Zr2TiV3O2 (Imm2)

This crystal was modelled from HfTi2O (Cmmm; itself a constructed crystal) by replacing Hf by Zr, then replacing 75% of the Ti by V in an ordered pattern.

Method
The geometry is from PBEsol (420 eV cutoff) under symmetry constraints. Values from the hybrid HSE06, the machine-learned potential PET-OMat-S and r2SCAN follow a separate relaxation.

Computing times, on virtual CPUs of a shared AMD EPYC server
Method | k-points | One run
PBEsol | 9×9×9 | 65 s on 1 CPU
r2SCAN | 9×9×9 | 58 s on 1 CPU
HSE06 | 7×7×7 | 81 s on 4 CPUs
PET-OMat-S | n/a | under 1 s on 1 CPU
PBEsol+DMFT (w2dynamics) | 10×10×10 | not given
One run is the wall time to compute the 8-atom cell from scratch, at fixed geometry with those k-points, plus any analysis of its bands, orbitals and charges, which differs between methods. DMFT's k-points and times are for primitive cells, which can have fewer atoms, and one run covers its bands and all the iterations of its loop.

HSE06 tends to make a metal's bands too wide and its moments too large, so a GGA is often nearer to measurement. The density of states is a broadened average over interpolated bands, and can be 20% or more from the value at the Fermi level itself.

Structure
The crystal is orthorhombic (Imm2). Its primitive cell in fractional coordinates:
a, b, c = 4.53, 5.47, 5.47 Å; α, β, γ = 115.76°, 65.54°, 114.46°
O 0.4993 0.9981 0.9995
O 0.4993 0.5005 0.5019
Ti 0.6777 0.4277 0.0723
V 0.6768 0.9268 0.5732
V 0.3209 0.0709 0.4291
V 0.3257 0.5757 0.9243
Zr 0.0001 0.9996 0.9994
Zr 0.0001 0.5006 0.5004

Stability
At 0 K, PBEsol finds it unstable against strain, though HSE06 finds no imaginary vibration at the zone centre.

Properties
Formation energy (eV/atom): PBEsol gives −1.212, HSE06 gives −1.208, r2SCAN gives −1.255
Volume per atom (Å³): PBEsol gives 13.31, HSE06 gives 13.42, PET-OMat-S gives 14.94, r2SCAN gives 13.62
Density of states within 0.4 eV of E_F (states/eV per atom): PBEsol gives 0.94, HSE06 gives 0.48, r2SCAN gives 0.80

It has no band gap in PBEsol, and the states at the Fermi level are mainly V d. It has none in HSE06 either. Dynamical mean-field theory (PBEsol+DMFT in w2dynamics; U = 4.6 eV and J = 0.57 eV on Ti d; U = 5.8 eV and J = 0.64 eV on V d; a static U of 8 eV on O p) describes the paramagnet at 600 K. Such results depend on U and J, and some true Mott insulators stay metals. The paramagnet is a Fermi liquid. It has a mass enhancement of 1.4 and no large unscreened d moment.